Relaxed structures: Fm-3m LiI(100) on F-43m InAs(100)

2 cells of LiI(100) on 2 of InAs(100), with [010] along [001]; the film is strained by +2.0% and +2.0% in the plane and −1.1% along its normal. The learned potential PET-MAD placed the film on the substrate, for up to three pairs of terminations. DFT then relaxed up to 6 Å on each side of the interface, with the rest of the substrate held and the rest of the film rigid, and the same atoms of each slab alone.

The strained slab of Fm-3m LiI(100) alone (14 I and 14 Li atoms), relaxed in r2SCAN+rVV10:
28
Lattice="4.3047 4.3047 0 -4.3047 4.3047 0 0 0 32" pbc="T T F"
I -2.16 4.295 7.128
I 2.15 4.297 7.127
Li -0.015 2.156 7.382
Li -0.005 6.47 7.381
Li -2.166 4.314 10.024
Li 2.141 4.309 10.022
I -0.007 2.145 10.158
I -0.008 6.449 10.158
Li -0.01 2.147 13.054
I -2.162 4.299 13.054
I 2.142 4.299 13.054
Li -0.01 6.451 13.054
I -0.01 2.147 16.008
Li -2.162 4.299 16.008
Li 2.142 4.299 16.008
I -0.01 6.451 16.008
Li -0.01 2.147 18.962
I -2.162 4.299 18.962
I 2.142 4.299 18.962
Li -0.01 6.451 18.962
I -0.009 2.144 21.849
I -0.009 6.449 21.849
Li -2.147 4.308 21.969
Li 2.158 4.308 21.969
Li -0.004 2.15 24.628
Li -0.004 6.455 24.628
I -2.157 4.296 24.873
I 2.148 4.296 24.873

The interface (16 As, 14 I, 16 In and 14 Li atoms), relaxed in r2SCAN+rVV10:
60
Lattice="4.3047 4.3047 0 -4.3047 4.3047 0 0 0 60.48" pbc="T T F"
As 2.148 4.309 7.658
In 2.151 2.656 9.575
In 2.152 5.948 9.589
As 0.004 2.158 11.028
As -0.005 6.462 11.027
In -4.281 4.311 12.576
In -0.024 4.31 12.576
As -2.152 4.305 14.088
As 2.152 4.305 14.088
In -2.152 2.152 15.61
In 2.152 2.152 15.61
As 0 2.152 17.132
As 0 6.457 17.132
In 0 0 18.654
In 0 4.305 18.654
As -2.152 4.305 20.176
As 2.152 4.305 20.176
In -2.152 2.152 21.698
In 2.152 2.152 21.698
As 0 2.152 23.22
As 0 6.457 23.22
In 0 0 24.742
In 0 4.305 24.742
As -2.152 4.305 26.264
As 2.152 4.305 26.264
In 2.152 2.159 27.754
In 2.153 6.44 27.825
As 0.048 2.272 29.328
As -0.048 6.577 29.326
In -3.835 4.458 30.809
In -0.47 4.459 30.808
As -2.151 3.522 32.471
I 0.037 2.235 35.059
Li -2.148 4.555 35.057
I -0.03 6.539 35.061
Li 2.139 4.488 35.332
Li 0.005 2.256 37.995
I -2.15 4.394 38.041
Li -0.006 6.564 37.997
I 2.155 4.406 38.094
I 0.001 2.254 40.998
Li -2.151 4.407 40.998
Li 2.154 4.407 40.998
I 0.001 6.559 40.998
Li 0.001 2.254 43.951
I -2.151 4.407 43.951
I 2.154 4.407 43.951
Li 0.001 6.559 43.951
I 0.001 2.254 46.905
Li -2.151 4.407 46.905
Li 2.154 4.407 46.905
I 0.001 6.559 46.905
I -2.15 4.404 49.792
I 2.154 4.404 49.792
Li 0.017 2.263 49.913
Li 0.017 6.568 49.913
Li -2.145 4.41 52.571
Li 2.16 4.41 52.571
I 0.007 2.251 52.816
I 0.007 6.556 52.816
